Relaxed surfaces of GaV3O9 (C2/c)

Miller indices refer to the conventional cell with roughly a = 14.3 Å, b = 7.1 Å, c = 10.2 Å, beta = 126.0°. A slab's termination, or an adsorbate's site, needn't be the most stable one. Unless it was free, the lattice is the bulk crystal's, which may come from another functional.

A (100) slab with H2O added as an adsorbate (Ga4H2O37V12), relaxed in r2SCAN with the first 37 atoms held:
55
Lattice="6.9385 0 0 0 9.9469 0 0 0 25.8542" pbc="T T F"
O 4.393 4.255 6.165
O 2.806 9.028 6.277
Ga 2.752 0.58 7.347
O 3.769 1.99 7.3
O 3.516 6.658 7.388
V 4.569 3.554 7.552
V 2.587 7.907 7.578
O 1.009 0.677 7.827
O 0.906 7.404 7.769
O 6.191 2.73 7.857
O 5.847 5.28 8.155
V 6.897 1.546 8.841
O 3.272 9.175 8.826
O 3.496 4.111 8.877
V 6.874 6.34 8.855
O 5.772 0.449 9.68
O 1.167 5.422 9.68
O 0.817 2.346 9.991
O 6.121 7.319 9.991
V 2.752 4.883 10.24
V 4.187 9.857 10.24
O 3.248 1.191 10.711
O 3.691 6.164 10.711
O 2.577 3.805 11.49
O 4.362 8.778 11.49
Ga 1.735 2.041 11.677
Ga 5.204 7.014 11.677
O 0.893 0.276 11.865
O 6.046 5.25 11.865
O 0.221 2.891 12.643
O 6.717 7.864 12.643
V 6.221 4.171 13.114
V 0.718 9.145 13.114
O 2.652 1.735 13.363
O 4.287 6.709 13.363
O 4.636 3.633 13.674
O 2.303 8.606 13.674
O 6.782 0.066 14.389
V 3.43 2.671 14.52
O 0.099 4.922 14.469
V 3.427 7.526 14.496
O 2.431 3.732 15.292
O 4.516 8.412 15.445
O 4.405 1.577 15.553
O 2.846 6.302 15.583
V 1.147 5.582 15.717
O 0.466 7.21 15.662
V 6.076 0.975 15.777
O 0.039 2.222 16.106
Ga 6.048 8.111 16.402
O 6.275 9.763 17.09
O 0.675 5.095 17.166
H 4.603 6.286 17.333
H 6.134 5.955 17.601
O 5.445 6.672 17.622

A (100) slab with NH3 added as an adsorbate (Ga4H3NO36V12), relaxed in r2SCAN with the first 37 atoms held:
56
Lattice="6.9385 0 0 0 9.9469 0 0 0 25.8542" pbc="T T F"
O 4.393 4.255 6.165
O 2.806 9.028 6.277
Ga 2.752 0.58 7.347
O 3.769 1.99 7.3
O 3.516 6.658 7.388
V 4.569 3.554 7.552
V 2.587 7.907 7.578
O 1.009 0.677 7.827
O 0.906 7.404 7.769
O 6.191 2.73 7.857
O 5.847 5.28 8.155
V 6.897 1.546 8.841
O 3.272 9.175 8.826
O 3.496 4.111 8.877
V 6.874 6.34 8.855
O 5.772 0.449 9.68
O 1.167 5.422 9.68
O 0.817 2.346 9.991
O 6.121 7.319 9.991
V 2.752 4.883 10.24
V 4.187 9.857 10.24
O 3.248 1.191 10.711
O 3.691 6.164 10.711
O 2.577 3.805 11.49
O 4.362 8.778 11.49
Ga 1.735 2.041 11.677
Ga 5.204 7.014 11.677
O 0.893 0.276 11.865
O 6.046 5.25 11.865
O 0.221 2.891 12.643
O 6.717 7.864 12.643
V 6.221 4.171 13.114
V 0.718 9.145 13.114
O 2.652 1.735 13.363
O 4.287 6.709 13.363
O 4.636 3.633 13.674
O 2.303 8.606 13.674
O 6.802 0.068 14.4
V 3.441 2.662 14.52
O 0.096 4.898 14.487
V 3.428 7.535 14.49
O 2.451 3.718 15.3
O 4.515 8.438 15.421
O 4.42 1.565 15.556
O 2.828 6.327 15.59
V 1.14 5.581 15.736
O 0.406 7.18 15.714
V 6.082 0.952 15.793
O 0.046 2.191 16.151
Ga 5.983 8.074 16.465
O 6.247 9.742 17.118
O 0.761 5.051 17.19
H 4.428 6.28 17.269
N 5.261 6.678 17.709
H 5.968 5.937 17.788
H 5.005 6.999 18.635
